Relaxed structures: amorphous Si76Sc14Mg10 oxide

A learned potential made each cell by melting and quenching, and set its density. DFT then relaxed only the atoms.

A cell of the glass (Mg3O51Sc4Si21), relaxed in r2SCAN:
79
Lattice="10.4291 0 0 0 10.4291 0 0 0 10.4291" pbc="T T T"
O 0.957 2.866 0.127
Si 10.358 9.159 0.109
O 8.731 9.28 0.14
O 0.54 0.239 0.334
O 7.449 3.753 0.435
O 6.432 0.006 0.69
O 3.011 6.278 0.724
Si 0.142 1.677 0.923
O 5.989 6.232 0.974
O 9.002 1.751 1.169
O 0.396 8.092 1.152
Sc 7.124 2 1.52
Mg 1.504 6.812 1.87
Mg 7.177 5.05 2.057
O 4.466 8.971 2.051
Si 5.891 9.763 2.125
Sc 4.408 6.419 2.263
O 6.925 8.526 2.334
O 0.827 1.917 2.42
O 6.239 3.327 2.679
O 2.062 9.971 2.733
O 3.734 4.444 2.751
O 0.708 5.222 2.811
O 8.795 6.692 2.767
Mg 2.003 3.6 2.939
O 5.903 0.634 3.05
O 2.852 7.454 3.205
Si 3.272 9.009 3.242
Si 8.176 8.163 3.27
O 9.09 9.52 3.363
Si 1.554 0.876 3.482
Si 5.122 4.106 3.582
O 5.77 5.609 3.566
Si 9.785 5.611 3.595
O 8.824 4.279 3.684
O 2.739 1.867 3.91
O 8.606 1.668 4.285
Si 9.318 0.212 4.554
O 0.481 0.489 4.631
O 3.888 9.65 4.562
O 7.59 7.88 4.737
Sc 4.464 1.096 4.805
Si 8.578 3.184 4.936
O 4.787 3.267 4.907
O 10.106 6.324 4.992
O 7.287 3.596 5.733
O 9.844 3.354 5.942
O 8.757 9.945 5.901
Si 7.903 8.567 6.16
O 6.17 1.029 6.348
Si 10.184 6.783 6.548
O 3.635 1.525 6.623
Sc 5.732 2.971 6.718
O 0.983 7.82 6.69
O 6.499 8.907 6.865
O 8.804 7.517 6.985
O 10.392 5.469 7.447
Si 10.043 3.885 7.472
Si 6.17 10.359 7.533
O 2.375 9.8 7.815
Si 3.352 0.666 7.948
O 0.913 3.071 7.954
Si 1.575 8.421 8.087
O 4.786 10.422 8.375
O 8.825 3.65 8.502
O 6.197 3.378 8.557
O 7.332 0.084 8.68
O 2.395 7.185 8.747
O 0.31 8.767 9.012
O 2.86 1.745 9.094
O 4.728 6.213 9.114
Si 1.899 3.051 9.223
O 7.319 5.73 9.167
Si 7.445 4.092 9.271
O 2.685 4.482 9.269
Si 3.177 6.026 9.563
O 6.463 8.192 9.703
Si 6.131 6.605 9.832
Si 7.288 9.548 9.978

A cell of the glass (Mg3O53Sc4Si22), relaxed in r2SCAN:
82
Lattice="10.5641 0 0 0 10.5641 0 0 0 10.5641" pbc="T T T"
O 3.419 4.494 0.019
Mg 10.204 6.514 0.151
Si 3.686 2.891 0.285
O 5.523 8.985 0.641
O 2.502 1.838 0.737
O 8.829 2.053 0.719
Si 1.999 0.251 0.809
O 2.982 9.437 0.841
Si 7.19 5.624 1.043
O 10.262 8.305 1.116
O 8.23 6.883 1.168
Si 6.59 10.088 1.158
O 8.154 4.381 1.474
O 4.668 2.903 1.629
O 3.071 6.512 1.565
O 5.835 5.601 1.842
O 7.874 9.403 1.82
Si 8.844 3.036 2.006
O 0.448 5.88 1.951
Sc 1.46 7.764 1.964
Si 8.898 8.151 2.039
O 5.955 0.583 2.205
O 1.34 0.147 2.264
O 10.388 3.303 2.476
Sc 4.054 5.039 2.572
Si 4.989 1.72 2.79
O 2.207 3.88 2.82
Si 0.758 4.622 2.902
Mg 1.787 1.918 3.177
O 3.613 1.089 3.259
O 8.161 2.432 3.35
O 9.193 7.817 3.541
O 1.566 8.227 3.814
O 5.684 2.566 3.995
Sc 2.741 9.863 4.012
O 4.432 8.871 4.317
O 0.445 5.143 4.418
O 3.747 5.565 4.373
Si 7.181 2.824 4.585
Mg 0.036 7.183 4.636
O 7.4 4.39 4.949
O 6.314 6.803 5.048
O 1.775 0.719 5.116
Si 5.204 7.996 5.406
Si 6.599 5.441 5.892
O 7.462 1.987 5.951
Si 3.857 5.645 5.977
Sc 0.856 4.695 6.335
O 6.119 9.011 6.284
O 5.204 4.794 6.383
O 4.133 7.219 6.369
O 0.914 2.77 6.521
Si 1.536 1.297 6.618
O 0.161 6.673 6.629
O 2.632 5.074 6.804
O 8.751 8.243 6.799
O 7.446 5.669 7.271
Si 7.348 8.913 7.293
O 0.47 0.375 7.441
Si 7.116 1.358 7.407
O 2.923 1.194 7.501
O 5.519 1.226 7.533
O 7.732 10.439 7.569
Si 9.93 7.556 7.689
Si 4.21 0.989 8.44
O 6.947 7.941 8.57
O 0.152 8.653 8.565
O 7.823 2.136 8.679
Si 7.539 6.42 8.699
O 9.204 6.603 8.882
Si 0.191 10.25 8.858
O 4.195 10.06 9.149
O 9.425 0.205 9.574
O 4.324 2.171 9.567
O 1.332 0.034 9.934
O 3.872 7.371 9.872
Si 8.281 1.244 9.986
O 6.988 5.587 9.954
O 1.446 6.308 10.025
Si 4.166 8.915 10.326
O 6.974 0.406 10.42
Si 2.933 6.137 10.528

A cell of the glass (Mg3O53Sc4Si22), relaxed in r2SCAN:
82
Lattice="10.5641 0 0 0 10.5641 0 0 0 10.5641" pbc="T T T"
O 8.99 0.804 0.212
O 0.94 0.816 0.347
Si 8.102 2.133 0.258
O 8.438 5.683 0.279
Si 5.745 0.212 0.391
Si 10.259 10.341 0.397
Si 6.891 6.306 0.454
O 6.635 1.56 0.634
O 5.97 5.038 0.644
O 4.277 7.677 0.629
O 2.03 3.129 0.753
O 0.105 4.983 0.829
Sc 4.335 4.032 1.008
O 8.721 3.253 1.27
O 2.864 5.31 1.544
Si 1.517 4.484 1.588
Si 9.13 4.815 1.553
O 6.648 7.356 1.722
O 5.512 9.817 1.676
Si 5.214 8.216 1.843
O 10.318 9.573 1.831
O 4.928 3.096 2.535
O 8.778 5.483 2.898
O 0.857 4.283 3.045
O 4.479 7.964 3.239
Si 10.15 9.647 3.439
O 10.145 0.694 3.781
Mg 8.051 6.964 3.833
O 8.858 8.828 3.914
Si 5.391 2.989 4.08
O 7.019 2.649 4.254
O 0.808 9.073 4.412
Si 1.152 4.232 4.642
O 5.233 4.523 4.706
O 6.559 7.861 4.75
Si 4.966 8.005 4.808
O 4.582 1.954 4.946
O 2.584 4.896 4.859
O 1.123 2.662 4.958
Si 0.032 1.505 5.117
Si 7.655 1.85 5.511
Si 4.019 5.182 5.519
O 7.245 0.295 5.593
O 0.069 4.976 5.587
O 4.251 6.773 5.615
O 4.5 9.326 5.592
O 9.23 2.161 5.68
O 8.618 6.659 5.812
Mg 5.237 0.518 5.931
Sc 7.989 8.849 5.904
Si 0.701 9.424 6.008
O 0.706 0.476 6.155
Si 9.567 5.67 6.583
O 9.926 8.869 6.746
O 6.997 2.478 6.916
O 3.902 4.58 7.036
O 1.829 8.832 7.009
Mg 3.653 9.291 7.318
O 8.752 4.453 7.467
O 6.874 8.725 7.506
O 4.369 0.588 7.752
Si 7.441 3.595 7.953
O 10.33 6.18 7.986
O 6.275 4.679 8.201
Si 4.678 4.527 8.423
Sc 0.521 8.101 8.469
O 4.58 8.181 8.705
Si 6.23 8.503 8.908
Si 3.94 1.508 8.984
O 2.356 1.759 8.986
O 4.522 3.077 9.199
O 8.003 3.015 9.392
O 0.202 3.067 9.439
Sc 9.812 4.7 9.353
O 4.066 5.641 9.437
O 2.152 7.493 9.472
O 6.776 7.188 9.674
Si 3.678 7.219 9.759
O 10.277 9.257 9.794
O 6.407 9.826 9.826
Si 1.329 2.174 10.155
O 4.334 0.798 10.4

A cell of the glass (Mg3O53Sc4Si22), relaxed in r2SCAN:
82
Lattice="10.5641 0 0 0 10.5641 0 0 0 10.5641" pbc="T T T"
O 0.722 4.594 0.083
O 9.32 2.775 0.232
Sc 6.969 3.053 0.194
O 3.226 0.473 0.302
Si 2.188 5.267 0.293
O 5.51 7.866 0.362
Si 10.029 4.037 0.936
O 8.918 5.202 1.059
O 8.034 7.725 1.225
O 6.321 1.247 1.347
O 10.557 7.273 1.26
O 6.264 4.389 1.413
Sc 10.507 9.189 1.432
Si 6.449 7.942 1.635
O 2.546 5.708 1.823
Si 9.162 6.664 1.764
Si 2.746 0.424 1.921
O 1.743 9.765 1.918
O 1.925 1.764 2.371
O 0.029 3.593 2.378
O 6.289 9.375 2.415
Si 5.827 0.351 2.609
O 4.176 0.379 2.683
O 6.209 6.764 2.737
Si 6.088 5.135 2.832
O 9.487 9.317 3.077
Si 1.172 2.897 3.27
O 4.576 4.934 3.422
Si 3.009 5.345 3.364
O 9.135 6.411 3.362
O 2.222 3.992 3.795
O 7.291 4.627 3.85
O 6.399 0.896 4.045
Si 8.559 5.448 4.542
O 2.544 6.5 4.457
O 0.404 2.333 4.588
Si 9.828 9.669 4.572
O 0.766 10.297 4.647
O 8.753 0.206 5.124
O 9.882 4.618 5.098
Si 7.168 0.322 5.337
O 4.748 7.129 5.491
O 2.846 9.021 5.548
Si 3.208 7.409 5.662
O 9.779 8.433 5.688
Si 10.307 3.215 5.779
O 7.968 6.238 5.792
O 6.521 9.484 5.828
Si 1.765 10.17 5.894
Sc 6.504 7.438 6.105
O 2.486 1.004 6.349
O 8.91 2.731 6.407
O 6.926 1.17 6.768
O 0.845 3.029 7.033
O 2.76 7.142 7.245
Si 10.203 8.624 7.243
O 0.788 9.79 7.158
Si 2.142 2.136 7.479
Si 8.029 2.133 7.603
Sc 5.9 9.842 7.78
O 3.365 3.039 7.961
O 5.977 7.949 7.959
O 0.349 7.443 8.105
O 8.883 9.054 8.101
O 9.086 1.058 8.349
Si 1.913 7.503 8.585
O 7.487 3.063 8.733
O 4.233 10.557 8.652
O 5.053 5.02 8.814
O 1.723 1.166 8.853
Si 4.253 3.721 9.217
Si 8.62 10.247 9.175
O 2.192 9.007 9.259
Mg 5.404 6.771 9.385
O 7.026 10.394 9.41
Si 2.789 10.501 9.37
Mg 10.417 1.57 9.749
O 2.313 6.501 9.783
O 5.183 2.551 9.858
Mg 5.293 0.684 10.318
O 3.174 4.085 10.394
O 9.713 10.305 10.371

A cell of the glass (Mg3O53Sc4Si22), relaxed in r2SCAN:
82
Lattice="10.5641 0 0 0 10.5641 0 0 0 10.5641" pbc="T T T"
O 6.588 1.315 0.02
O 8.408 6.116 0.043
O 9.169 0.853 0.147
Si 5.131 0.672 0.201
Si 9.253 4.678 0.201
O 1.19 10.348 0.193
Si 0.219 1.065 0.344
O 8.262 3.405 0.509
O 5.73 6.752 0.508
Sc 4.4 8.27 0.471
O 4.031 1.714 0.689
O 5.277 10.008 1.344
O 10.341 4.967 1.364
O 9.363 9.088 1.533
O 0.367 1.767 1.753
O 4.621 3.934 2.065
Si 4.119 2.462 2.188
Mg 4.945 5.77 2.232
O 3.892 7.578 2.259
O 7.669 7.548 2.7
Si 8.452 8.982 2.808
O 2.65 2.377 2.887
Si 5.756 10.46 2.901
O 5.177 1.397 2.957
Si 10.194 4.997 3.018
O 7.33 10.215 2.961
Si 1.048 2.246 3.115
O 8.54 5.027 3.131
O 2.384 9.568 3.328
Si 3.593 8.513 3.536
O 0.304 3.608 3.561
Si 7.555 6.218 3.662
O 5.973 6.074 3.825
O 0.356 6.228 3.767
O 5.01 9.354 3.865
O 0.763 1.036 4.172
O 9.169 8.931 4.28
Si 1.796 10.438 4.616
O 3.4 7.629 4.864
O 8.205 6.543 5.103
O 3.08 0.689 5.164
Sc 1.219 7.117 5.323
Si 8.721 7.995 5.543
O 5.296 1.887 5.636
Sc 5.36 7.701 5.685
O 1.25 9.371 5.673
Si 3.749 1.782 6.114
O 3.067 3.242 6.15
O 7.987 2.027 6.192
O 7.325 8.638 6.174
O 2.032 5.723 6.382
O 10.003 7.756 6.473
O 5.727 6.128 6.589
Si 6.453 2.082 6.748
Si 2.707 4.498 7.155
O 4.826 9.079 7.306
Mg 0.162 9.357 7.34
Si 8.971 1.609 7.423
O 10.363 2.444 7.369
O 6.176 3.531 7.393
O 3.695 1.094 7.598
O 9.097 10.548 7.569
O 6.365 0.799 7.744
Si 5.602 4.997 7.704
Sc 7.091 9.593 7.872
O 4.027 4.881 8.031
Si 3.861 10.13 8.086
O 1.73 3.946 8.297
O 2.301 9.655 8.369
Si 0.378 3.239 8.686
O 8.272 2.247 8.76
O 6.492 5.508 8.957
O 0.146 8.546 9.219
O 9.984 4.385 9.352
O 7.364 8.127 9.45
O 4.587 10.187 9.615
O 0.699 2.104 9.776
Si 1.55 9.111 9.767
Si 6.942 6.625 9.996
Si 8.058 1.97 10.32
O 2.608 8.108 10.41
Mg 9.237 8.174 10.45

A cell of the glass (Mg3O53Sc4Si22), relaxed in r2SCAN:
82
Lattice="10.5641 0 0 0 10.5641 0 0 0 10.5641" pbc="T T T"
O 7.663 6.236 0.09
Mg 1 5.258 0.343
O 9.036 8.818 0.327
O 5.99 4.129 0.575
Si 6.781 2.707 0.764
O 0.425 3.406 0.842
O 2.848 5.62 0.811
O 3.302 2.384 0.854
Mg 1.368 1.739 1.071
O 8.305 3.158 1.066
Si 6.527 5.589 1.108
O 5.277 6.575 1.227
Si 3.122 9.378 1.328
O 9.899 5.566 1.432
Sc 10.296 10.035 1.533
Si 9.672 3.952 1.567
Mg 8.791 7.206 1.664
O 1.698 10.032 1.668
O 4.199 10.558 1.675
Si 3.755 6.486 1.816
Si 4.23 1.598 1.899
O 5.865 1.996 1.951
O 3.297 8.008 2.161
O 7.385 5.572 2.472
O 10.353 1.174 2.587
O 9.597 8.654 2.917
O 9.689 3.599 3.19
O 3.805 5.764 3.258
O 3.92 1.979 3.48
Si 0.04 2.299 3.725
O 1.62 2.67 3.683
O 6.274 10.37 3.879
Sc 8.059 4.681 4.18
O 7.553 7.813 4.215
Sc 5.899 1.69 4.271
O 7.132 3.087 4.469
O 1.449 6.089 4.541
Si 9.073 8.53 4.46
Si 3.031 5.739 4.674
Si 2.945 2.621 4.819
Si 6.817 9.211 4.818
O 10.127 2.014 5.242
O 3.2 4.208 5.157
O 9.472 5.466 5.257
O 10.255 7.908 5.348
O 8.34 9.741 5.302
Si 0.19 6.369 5.543
O 3.691 6.863 5.645
O 4.423 2.049 5.749
O 5.608 8.832 5.825
O 2.02 2.035 6.062
Si 0.5 2.205 6.573
Si 4.731 7.688 6.573
O 5.666 3.984 6.891
O 5.85 6.63 7.041
O 0.736 6.177 7.07
Si 4.987 2.543 7.218
O 0.163 3.643 7.243
O 6.199 1.447 7.528
O 0.181 1.131 7.704
O 3.917 8.409 7.776
Si 5.874 5.247 7.866
Si 0.515 4.954 8.101
O 7.43 5.088 8.345
O 3.992 2.69 8.457
O 2.239 10.324 8.545
O 8.376 7.6 8.613
O 10.235 9.371 8.621
Si 0.658 0.086 8.831
Si 6.374 0.603 8.909
Si 3.611 9.526 8.908
O 7.623 10.124 8.943
O 4.815 5.32 9.05
O 1.73 4.71 9.125
O 4.956 10.416 9.131
O 9.871 5.444 9.166
Si 8.36 6.09 9.156
Si 8.796 9.027 9.279
Sc 3.569 4.065 9.825
O 6.67 1.709 10.086
O 0.367 0.603 10.338
O 3.307 8.871 10.358
